Relaxed structures: Fm-3m Co2FeGa(110) on Fm-3m Ag(110)

1 cell of Co2FeGa(110) on 2 of Ag(110), with [1-10] along [001]; the film is strained by +2.1% and +2.1% in the plane and −2.4% along its normal. The learned potential PET-MAD placed the film on the substrate, for up to three pairs of terminations. DFT then relaxed up to 6 Å on each side of the interface, with the rest of the substrate held and the rest of the film rigid, and the same atoms of each slab alone.

The interface (16 Ag, 12 Co, 6 Fe and 6 Ga atoms), relaxed in r2SCAN+rVV10:
40
Lattice="0 4.0827 0 -5.7737 0 0 0 0 35.84" pbc="T T F"
Ag -4.33 2.042 7
Ag -1.443 2.042 7
Ag -5.771 0.001 8.323
Ag -2.884 0.001 8.323
Ag -4.326 2.042 9.823
Ag -1.439 2.042 9.823
Ag -5.773 0.001 11.246
Ag -2.886 0.001 11.246
Ag -4.332 2.041 12.704
Ag -1.447 2.041 12.704
Ag -2.894 4.08 14.131
Ag -0.008 4.08 14.126
Ag -4.34 2.037 15.608
Ag -1.466 2.037 15.609
Ag -0.019 4.079 16.94
Ag -2.907 4.076 16.968
Ga -0.021 2.017 18.976
Fe -2.908 2.016 19.081
Co -4.357 4.056 19.125
Co -1.458 4.056 19.125
Co -4.351 2.014 21.007
Co -1.465 2.014 21.007
Fe -0.021 4.055 21.045
Ga -2.908 4.055 21.067
Fe -2.908 2.013 23.01
Ga -0.021 2.013 23.003
Co -4.356 4.054 23.015
Co -1.46 4.055 23.015
Co -4.352 2.013 24.988
Co -1.465 2.013 24.988
Ga -2.908 4.055 24.988
Fe -0.021 4.055 24.988
Fe -2.908 2.013 26.939
Ga -0.021 2.013 26.939
Co -4.352 4.055 26.939
Co -1.465 4.055 26.939
Co -4.352 2.013 28.891
Co -1.465 2.013 28.891
Ga -2.908 4.055 28.891
Fe -0.021 4.055 28.891

The strained slab of Fm-3m Co2FeGa(110) alone (12 Co, 6 Fe and 6 Ga atoms), relaxed in r2SCAN+rVV10:
24
Lattice="0 4.0827 0 -5.7737 0 0 0 0 23.04" pbc="T T F"
Ga -0.025 2.008 6.518
Co -4.38 4.049 6.556
Co -1.444 4.049 6.556
Fe -2.912 2.008 6.663
Co -4.352 2.008 8.526
Co -1.472 2.008 8.526
Ga -2.912 4.049 8.548
Fe -0.025 4.049 8.534
Fe -2.912 2.007 10.528
Ga -0.025 2.007 10.518
Co -4.361 4.049 10.512
Co -1.464 4.049 10.512
Co -4.356 2.007 12.496
Co -1.469 2.007 12.496
Ga -2.912 4.048 12.496
Fe -0.025 4.048 12.496
Fe -2.912 2.007 14.447
Ga -0.025 2.007 14.447
Co -4.356 4.048 14.447
Co -1.469 4.048 14.447
Co -4.356 2.007 16.399
Co -1.469 2.007 16.399
Ga -2.912 4.048 16.399
Fe -0.025 4.048 16.399
